Relaxed surfaces of GeO2 (P42/mnm)

Miller indices refer to the conventional cell with roughly a = 4.4 Å, c = 2.9 Å. A slab's termination, or an adsorbate's site, needn't be the most stable one. Unless it was free, the lattice is the bulk crystal's, which may come from another functional.

A (110) slab with H2O added as an adsorbate (12 Ge, 2 H and 25 O atoms), relaxed in r2SCAN with the first 12 atoms held:
39
Lattice="5.74 0 0 0 6.2375 0 0 0 22.5576" pbc="T T F"
O 2.866 0.001 5.688
O 5.736 0.001 5.688
Ge 1.431 0.002 6.76
Ge 4.301 0.002 6.76
O 1.43 1.966 6.758
O 4.3 1.966 6.758
O 1.431 4.276 6.76
O 4.301 4.276 6.76
Ge 2.866 3.12 7.017
Ge 5.735 3.12 7.017
O 2.865 0.003 8.132
O 5.735 0.003 8.131
O 2.866 3.165 8.828
O 5.735 3.17 8.828
Ge 2.865 0.043 10.006
Ge 5.736 0.037 10.018
O 1.422 1.268 9.985
O 4.31 1.267 9.987
Ge 1.414 3.147 10.051
Ge 4.317 3.146 10.053
O 1.429 5.033 10.083
O 4.301 5.033 10.086
O 2.863 3.075 11.207
O 5.738 3.109 11.278
O 2.864 0.168 11.908
O 5.738 0.14 11.96
Ge 2.869 3.174 12.989
O 1.485 4.378 13.092
O 4.255 4.379 13.085
Ge 1.453 0.073 13.238
Ge 4.274 0.078 13.238
Ge 5.732 3.234 13.204
O 1.434 2.044 13.404
O 4.29 2.036 13.362
O 2.863 0.022 14.361
O 5.733 6.154 14.39
H 5.71 4.891 14.93
O 5.654 3.786 15.089
H 0.668 3.493 15.614

A (110) slab with H2O added as an adsorbate (12 Ge, 2 H and 25 O atoms), relaxed in r2SCAN with the first 12 atoms held:
39
Lattice="5.74 0 0 0 6.2375 0 0 0 22.5576" pbc="T T F"
O 2.866 0.001 5.688
O 5.736 0.001 5.688
Ge 1.431 0.002 6.76
Ge 4.301 0.002 6.76
O 1.43 1.966 6.758
O 4.3 1.966 6.758
O 1.431 4.276 6.76
O 4.301 4.276 6.76
Ge 2.866 3.12 7.017
Ge 5.735 3.12 7.017
O 2.865 0.003 8.132
O 5.735 0.003 8.131
O 2.865 3.142 8.834
O 5.736 3.145 8.826
Ge 2.865 0.022 9.987
Ge 5.735 0.019 10.007
O 1.419 1.246 10.018
O 4.311 1.247 10.017
Ge 1.404 3.132 10.072
Ge 4.327 3.133 10.069
O 1.424 5.023 10.069
O 4.307 5.024 10.066
O 2.867 3.093 11.21
O 5.733 3.114 11.289
O 2.866 0.089 11.883
O 5.733 0.075 12.001
Ge 2.863 3.148 12.996
O 1.47 4.348 13.149
O 4.254 4.348 13.141
Ge 1.484 0.041 13.196
Ge 4.245 0.033 13.195
O 1.455 1.973 13.278
O 4.278 1.981 13.328
Ge 0.001 3.18 13.332
O 2.866 0.008 14.348
O 5.735 6.222 14.435
H 0 5.393 14.968
O 0.08 3.487 15.117
H 5.204 2.94 15.613

A (110) slab with NH3 added as an adsorbate (12 Ge, 3 H, 1 N and 24 O atoms), relaxed in r2SCAN with the first 12 atoms held:
40
Lattice="5.74 0 0 0 6.2375 0 0 0 22.5576" pbc="T T F"
O 2.866 0.001 5.688
O 5.736 0.001 5.688
Ge 1.431 0.002 6.76
Ge 4.301 0.002 6.76
O 1.43 1.966 6.758
O 4.3 1.966 6.758
O 1.431 4.276 6.76
O 4.301 4.276 6.76
Ge 2.866 3.12 7.017
Ge 5.735 3.12 7.017
O 2.865 0.003 8.132
O 5.735 0.003 8.131
O 2.865 3.093 8.834
O 5.735 3.089 8.826
O 1.418 4.99 10.013
O 4.31 4.989 10.013
Ge 2.865 6.213 9.99
Ge 5.735 6.217 10.011
O 1.427 1.213 10.075
O 4.305 1.213 10.073
Ge 1.402 3.104 10.068
Ge 4.329 3.104 10.068
O 2.866 3.152 11.204
O 5.735 3.124 11.292
O 2.865 6.132 11.894
O 5.734 6.152 11.995
Ge 2.864 3.089 12.98
O 1.48 1.885 13.142
O 4.245 1.885 13.142
Ge 1.479 6.191 13.206
Ge 4.251 6.192 13.208
O 1.458 4.25 13.325
O 4.275 4.249 13.333
Ge 5.735 3.039 13.354
O 5.736 0.033 14.431
O 2.864 6.229 14.361
H 0.002 0.935 14.92
N 0 2.618 15.2
H 0.805 3.004 15.679
H 4.931 2.992 15.682

A (110) slab with NH3 added as an adsorbate (12 Ge, 3 H, 1 N and 24 O atoms), relaxed in r2SCAN with the first 12 atoms held:
40
Lattice="5.74 0 0 0 6.2375 0 0 0 22.5576" pbc="T T F"
O 2.866 0.001 5.688
O 5.736 0.001 5.688
Ge 1.431 0.002 6.76
Ge 4.301 0.002 6.76
O 1.43 1.966 6.758
O 4.3 1.966 6.758
O 1.431 4.276 6.76
O 4.301 4.276 6.76
Ge 2.866 3.12 7.017
Ge 5.735 3.12 7.017
O 2.865 0.003 8.132
O 5.735 0.003 8.131
O 2.865 3.141 8.824
O 5.735 3.143 8.826
Ge 2.866 0.021 10.013
Ge 5.736 0.018 10.022
O 1.425 1.255 10.012
O 4.306 1.255 10.012
Ge 1.413 3.133 10.043
Ge 4.318 3.133 10.043
O 1.429 5.014 10.056
O 4.302 5.014 10.056
O 2.866 3.102 11.197
O 5.736 3.117 11.278
O 2.866 0.076 11.919
O 5.736 0.064 11.944
Ge 2.865 3.148 12.969
Ge 5.735 3.167 13.193
O 1.473 4.331 13.188
O 4.259 4.331 13.187
Ge 1.444 0.037 13.254
Ge 4.287 0.037 13.254
O 1.457 1.991 13.311
O 4.273 1.992 13.312
O 2.866 0.013 14.38
O 5.736 6.217 14.382
N 5.734 3.449 15.214
H 5.735 4.482 15.289
H 0.816 3.05 15.652
H 4.912 3.05 15.65

A (110) slab (12 Ge and 24 O atoms), relaxed in r2SCAN with the first 12 atoms held:
36
Lattice="5.74 0 0 0 6.2375 0 0 0 22.5576" pbc="T T F"
O 2.866 0.001 5.688
O 5.736 0.001 5.688
Ge 1.431 0.002 6.76
Ge 4.301 0.002 6.76
O 1.43 1.966 6.758
O 4.3 1.966 6.758
O 1.431 4.276 6.76
O 4.301 4.276 6.76
Ge 2.866 3.12 7.017
Ge 5.735 3.12 7.017
O 2.865 0.003 8.132
O 5.735 0.003 8.131
O 2.865 3.121 8.823
O 5.735 3.121 8.823
Ge 2.865 0.002 10.028
Ge 5.735 0.002 10.028
O 1.43 1.248 10.028
O 4.3 1.248 10.028
Ge 1.43 3.121 10.028
Ge 4.3 3.121 10.028
O 1.43 4.994 10.028
O 4.3 4.994 10.028
O 2.865 3.121 11.234
O 5.735 3.121 11.234
O 2.865 0.003 11.925
O 5.735 0.003 11.925
Ge 2.865 3.122 13.04
Ge 5.735 3.122 13.039
Ge 1.43 0.003 13.296
Ge 4.3 0.003 13.296
O 1.43 1.967 13.297
O 4.3 1.967 13.297
O 1.431 4.277 13.296
O 4.301 4.277 13.296
O 2.865 0.003 14.369
O 5.735 0.003 14.369
